Relaxed structures from a DFT study of the aqueous cleavage of the Si-O bond of Si(OSiH3)3-OSiH3 (a cluster model of SiO2) by water; 3 further explicit waters

They can include metastable forms and fragments. Learned potentials proposed many of the starting structures.

The reactants' complex (20 H, 8 O and 5 Si atoms, singlet), relaxed in B3LYP-D4 in a continuum of water:
33
pbc="F F F"
Si 2.577 1.389 1.552
O 1.253 0.792 0.738
Si 0.207 -0.451 0.883
O 0.645 -1.301 2.187
Si 0.286 -2.44 3.326
O 0.272 -1.371 -0.452
Si 1.303 -2.407 -1.242
O -1.3 0.102 1.008
Si -2.34 1.134 1.773
O -2.258 2.038 -1.565
O 0.484 2.256 -1.657
O -1.866 -0.583 -2.374
O 0.491 0.252 -3.574
H 3.646 0.365 1.575
H 3.022 2.589 0.812
H 2.187 1.746 2.935
H 1.297 -2.332 4.401
H -1.069 -2.186 3.869
H 0.337 -3.786 2.71
H 0.587 -2.916 -2.429
H 1.656 -3.523 -0.333
H 2.529 -1.678 -1.639
H -1.862 2.527 1.63
H -2.395 0.774 3.21
H -3.675 0.971 1.162
H -1.283 2.214 -1.564
H -2.612 2.597 -2.272
H 0.816 1.827 -0.847
H -0.388 -0.095 -3.285
H -2.112 0.325 -2.072
H -1.38 -0.962 -1.621
H 0.359 0.559 -4.483
H 0.588 1.574 -2.363

The products' complex (20 H, 8 O and 5 Si atoms, singlet), relaxed in B3LYP-D4 in a continuum of water:
33
pbc="F F F"
Si -0.269 -3.128 -2.926
O -0.241 -1.633 -2.233
Si -0.118 -0.743 -0.881
O -1.584 -0.497 -0.235
Si -3.019 -1.095 0.305
O 0.533 0.685 -1.266
Si 0.592 2.063 -2.159
O 0.044 1.465 2.195
Si -1.288 2.331 1.743
O 2.487 2.052 1.384
O 0.236 -1.186 2.707
O 0.853 -1.525 0.17
O 3.356 -0.292 0.288
H -0.872 -2.992 -4.271
H -1.078 -4.055 -2.1
H 1.114 -3.647 -3.045
H -2.887 -1.484 1.729
H -4.046 -0.039 0.163
H -3.399 -2.281 -0.502
H -0.777 2.494 -2.529
H 1.382 1.814 -3.389
H 1.25 3.111 -1.346
H -1.358 3.616 2.486
H -1.283 2.635 0.293
H -2.469 1.509 2.089
H 0.958 1.727 1.87
H 2.485 2.71 0.672
H -0.636 -1.549 2.925
H 0.1 -0.208 2.628
H 0.618 -1.469 1.146
H 2.527 -0.82 0.243
H 2.845 1.223 0.972
H 3.944 -0.792 0.875

An intermediate (20 H, 8 O and 5 Si atoms, singlet), relaxed in B3LYP-D4 in a continuum of water:
33
pbc="F F F"
Si -0.107 3.323 -0.224
O 0.224 1.841 0.422
Si -0.42 0.344 0.127
O -1.487 -0.371 1.166
Si -1.732 -0.734 2.748
O 0.29 -0.597 -1.061
Si -0.276 -0.841 -2.608
O -1.653 0.923 -0.931
Si -3.286 0.958 -0.834
O 3.445 0.515 0.738
O 2.873 -1.682 -0.82
O 1.605 -2.851 1.351
O 0.972 -0.266 1.34
H 0.836 4.274 0.41
H 0.11 3.334 -1.69
H -1.494 3.753 0.075
H -0.966 -1.943 3.139
H -3.179 -0.999 2.925
H -1.329 0.4 3.615
H -0.245 0.4 -3.413
H -1.633 -1.431 -2.613
H 0.669 -1.816 -3.205
H -3.79 1.708 -2.011
H -3.875 -0.406 -0.861
H -3.752 1.646 0.398
H 3.489 -0.21 0.074
H 3.49 1.335 0.222
H 1.982 -1.301 -0.993
H 3.203 -1.991 -1.676
H 2.151 -2.74 0.542
H 0.889 -3.453 1.095
H 1.122 -1.255 1.385
H 1.874 0.134 1.169

An intermediate (20 H, 8 O and 5 Si atoms, singlet), relaxed in B3LYP-D4 in a continuum of water:
33
pbc="F F F"
Si -2.398 -1.984 1.236
O -2.026 -0.913 0.063
Si -0.614 0.097 -0.172
O 0.138 -0.566 1.193
Si 0.85 0.148 2.501
O -1.5 1.503 0.002
Si -3.091 1.808 0.287
O 0.852 1.128 -0.446
Si 0.886 2.763 -0.661
O -0.341 -0.585 -1.689
O 1.847 -0.632 -3.272
O 2.886 -0.259 -0.961
O 2.182 -2.371 0.398
H -2.378 -1.381 2.595
H -3.778 -2.474 0.979
H -1.489 -3.162 1.239
H 0.183 1.435 2.813
H 0.705 -0.78 3.646
H 2.293 0.391 2.258
H -3.545 1.223 1.573
H -3.955 1.311 -0.811
H -3.227 3.284 0.366
H 0.518 3.51 0.565
H 2.297 3.097 -0.993
H 0.032 3.209 -1.788
H 0.972 -0.636 -2.803
H -0.994 -1.272 -1.893
H 1.937 -1.512 -3.67
H 2.653 -0.47 -1.935
H 2.726 -1.125 -0.451
H 2.088 0.367 -0.686
H 1.313 -2.011 0.672
H 1.979 -3.141 -0.156
